Relaxed structures: Pm-3m Sr3SnO(100) on Fm-3m ZrN(100)

2 cells of Sr3SnO(100) on 5 of ZrN(100), with [01-1] along [01-3]; the film is strained by −0.2% and −0.2% in the plane and +0.3% along its normal. The learned potential PET-MAD placed the film on the substrate, for up to three pairs of terminations. DFT then relaxed up to 6 Å on each side of the interface, with the rest of the substrate held and the rest of the film rigid, and the same atoms of each slab alone.

The interface (30 N, 6 O, 6 Sn, 18 Sr and 30 Zr atoms), relaxed in r2SCAN+rVV10:
90
Lattice="3.2387 6.4773 0 -6.4773 3.2387 0 0 0 40.96" pbc="T T F"
N -6.473 3.24 6.79
N -3.234 3.24 6.79
N 0.004 3.24 6.79
N -3.234 6.478 6.79
N 0.004 6.478 6.79
Zr -1.618 1.62 6.994
Zr -4.856 4.858 6.994
Zr -1.618 4.858 6.994
Zr 1.621 4.858 6.994
Zr -1.618 8.097 6.994
N -1.617 1.619 9.145
N -4.856 4.857 9.145
N -1.617 4.857 9.145
N 1.621 4.857 9.145
N -1.617 8.096 9.145
Zr -3.239 3.237 9.178
Zr -0.001 3.237 9.178
Zr -3.239 6.476 9.178
Zr 0 6.476 9.178
Zr 3.238 6.476 9.178
N 0 0 11.455
Zr -1.619 1.619 11.455
N -3.239 3.239 11.455
N 0 3.239 11.455
Zr -4.858 4.858 11.455
Zr -1.619 4.858 11.455
Zr 1.619 4.858 11.455
N -3.239 6.477 11.455
N 0 6.477 11.455
Zr -1.619 8.097 11.455
Zr 0 0 13.745
N -1.619 1.619 13.745
Zr -3.239 3.239 13.745
Zr 0 3.239 13.745
N -4.858 4.858 13.745
N -1.619 4.858 13.745
N 1.619 4.858 13.745
Zr -3.239 6.477 13.745
Zr 0 6.477 13.745
N -1.619 8.097 13.745
Zr -1.613 1.579 16.029
N -3.239 3.244 16.024
Zr -4.883 4.898 16.014
Zr -1.579 4.88 16.013
Zr -1.659 8.09 16.024
N -6.472 3.245 16.111
N -0.013 3.242 16.113
Zr 1.624 4.866 16.081
N -3.239 6.471 16.104
N -0.003 6.491 16.113
Zr -3.256 3.262 18.12
N -1.631 4.804 18.223
N -4.807 4.872 18.227
N -1.694 1.643 18.288
N -1.616 8.159 18.267
Zr 0.022 0.043 18.427
Zr -0.022 3.204 18.376
Zr -3.192 6.454 18.366
Zr -0.035 6.488 18.415
N 1.625 4.854 18.485
Sr 1.707 4.697 21.23
Sr -3.051 2.853 21.348
Sn -1.498 6.226 21.34
Sn 0.157 1.348 21.357
O -3.1 2.967 23.827
Sr -0.627 3.659 23.825
O 1.742 4.605 23.834
Sr -3.788 5.457 23.769
Sr -2.35 8.774 23.831
Sr 0.812 6.972 23.89
Sn 0.127 1.356 26.398
Sr -3.112 2.976 26.398
Sr 1.746 4.595 26.398
Sn -1.493 6.214 26.398
O -3.112 2.976 28.971
Sr -0.683 3.785 28.971
O 1.746 4.595 28.971
Sr -3.922 5.405 28.971
Sr 0.936 7.024 28.971
Sr -2.302 8.643 28.971
Sr -3.112 2.972 31.55
Sr 1.746 4.591 31.55
Sn 0.128 1.353 31.65
Sn -1.491 6.212 31.65
O -3.112 2.966 33.983
O 1.746 4.586 33.983
Sr -0.688 3.778 34.152
Sr -3.929 5.399 34.158
Sr 0.929 7.019 34.158
Sr -2.307 8.636 34.152

The strained slab of Pm-3m Sr3SnO(100) alone (6 O, 6 Sn and 18 Sr atoms), relaxed in r2SCAN+rVV10:
30
Lattice="3.2387 6.4773 0 -6.4773 3.2387 0 0 0 26.88" pbc="T T F"
Sr -3.129 3.003 6.898
Sr 1.727 4.623 6.9
Sn 0.109 1.384 7.282
Sn -1.51 6.242 7.281
O -3.13 3.003 9.656
Sr -0.7 3.811 9.654
O 1.728 4.623 9.655
Sr -3.937 5.433 9.653
Sr 0.916 7.052 9.653
Sr -2.321 8.673 9.653
Sn 0.109 1.385 12.24
Sr -3.129 3.004 12.24
Sr 1.729 4.623 12.24
Sn -1.51 6.242 12.24
O -3.129 3.004 14.813
Sr -0.7 3.813 14.813
O 1.729 4.623 14.813
Sr -3.939 5.433 14.813
Sr 0.919 7.052 14.813
Sr -2.32 8.671 14.813
Sr -3.13 3 17.392
Sr 1.728 4.619 17.392
Sn 0.111 1.382 17.492
Sn -1.508 6.24 17.492
O -3.129 2.995 19.825
O 1.729 4.614 19.825
Sr -0.705 3.806 19.994
Sr -3.946 5.428 20
Sr 0.911 7.047 20
Sr -2.324 8.664 19.994

The interface (30 N, 6 O, 6 Sn, 18 Sr and 30 Zr atoms), relaxed in r2SCAN+rVV10:
90
Lattice="3.2387 6.4773 0 -6.4773 3.2387 0 0 0 40.96" pbc="T T F"
N -6.473 3.24 6.715
N -3.234 3.24 6.715
N 0.004 3.24 6.715
N -3.234 6.478 6.715
N 0.004 6.478 6.715
Zr -1.618 1.62 6.919
Zr -4.856 4.858 6.919
Zr -1.618 4.858 6.919
Zr 1.621 4.858 6.919
Zr -1.618 8.097 6.919
N -1.617 1.619 9.07
Zr -3.239 3.237 9.103
Zr -0.001 3.237 9.103
N -4.856 4.857 9.07
N -1.617 4.857 9.07
N 1.621 4.857 9.07
Zr -3.239 6.476 9.103
Zr 0 6.476 9.103
Zr 3.238 6.476 9.103
N -1.617 8.096 9.07
N 0 0 11.38
Zr -1.619 1.619 11.38
N -3.239 3.239 11.38
N 0 3.239 11.38
Zr -4.858 4.858 11.38
Zr -1.619 4.858 11.38
Zr 1.619 4.858 11.38
N -3.239 6.477 11.38
N 0 6.477 11.38
Zr -1.619 8.097 11.38
Zr 0 0 13.67
N -1.619 1.619 13.67
Zr -3.239 3.239 13.67
Zr 0 3.239 13.67
N -4.858 4.858 13.67
N -1.619 4.858 13.67
N 1.619 4.858 13.67
Zr -3.239 6.477 13.67
Zr 0 6.477 13.67
N -1.619 8.097 13.67
Zr -4.858 4.858 15.927
Zr -1.63 1.587 15.96
N -3.227 3.245 15.986
N -0.012 3.233 15.986
Zr -1.609 4.891 15.959
Zr 1.586 4.869 15.96
N -3.245 6.49 15.986
N -0.001 6.478 16.012
Zr -1.587 8.087 15.96
N -3.233 9.704 15.986
Zr -0.029 3.229 18.149
Zr -3.21 3.25 18.15
Zr -3.25 6.506 18.149
N -4.859 4.859 18.243
Zr -3.229 9.688 18.15
N -1.599 1.568 18.282
N 1.566 4.838 18.283
N -1.641 4.912 18.282
N -1.568 8.119 18.282
Zr -0.001 6.478 18.562
O -0.003 6.48 20.676
Sr -0.913 1.314 21.145
Sr -4.553 2.334 21.146
Sr 1.308 4.152 21.145
Sr -2.334 5.17 21.146
O -4.862 4.862 21.469
Sr -4.863 4.863 23.832
Sr -0.005 6.482 23.826
Sn -1.625 3.243 23.854
Sn -3.243 8.101 23.854
Sr -0.815 0.815 26.393
Sr -4.054 2.434 26.393
Sr 0.804 4.053 26.393
O -4.863 4.863 26.393
Sr -2.434 5.673 26.393
O -0.005 6.482 26.393
Sn -1.625 3.244 28.966
Sr -4.863 4.863 28.966
Sr -0.005 6.482 28.966
Sn -3.244 8.101 28.966
Sr -0.818 0.816 31.57
Sr -4.059 2.435 31.572
Sr 0.799 4.054 31.572
O -4.867 4.86 31.602
Sr -2.437 5.674 31.57
O -0.009 6.48 31.602
Sn -1.628 3.241 33.964
Sn -3.247 8.099 33.964
Sr -4.868 4.862 34.32
Sr -0.01 6.481 34.32

The strained slab of Pm-3m Sr3SnO(100) alone (6 O, 6 Sn and 18 Sr atoms), relaxed in r2SCAN+rVV10:
30
Lattice="3.2387 6.4773 0 -6.4773 3.2387 0 0 0 26.88" pbc="T T F"
Sr -0.819 0.817 6.9
Sr -4.06 2.438 6.895
Sr 0.798 4.057 6.895
Sr -2.438 5.675 6.9
O -4.867 4.863 7.064
O -0.009 6.482 7.064
Sn -1.628 3.247 9.413
Sn -3.247 8.105 9.413
Sr -4.866 4.867 9.495
Sr -0.008 6.486 9.495
Sr -0.818 0.82 12.071
Sr -4.057 2.439 12.071
Sr 0.801 4.059 12.071
O -4.866 4.868 12.071
Sr -2.437 5.678 12.071
O -0.008 6.488 12.071
Sn -1.628 3.249 14.644
Sr -4.866 4.868 14.644
Sr -0.008 6.488 14.644
Sn -3.247 8.107 14.644
Sr -0.821 0.822 17.248
Sr -4.062 2.44 17.249
Sr 0.796 4.059 17.249
Sr -2.44 5.68 17.248
O -4.87 4.866 17.28
O -0.012 6.485 17.28
Sn -1.631 3.247 19.642
Sn -3.25 8.105 19.642
Sr -4.871 4.868 19.998
Sr -0.013 6.487 19.998
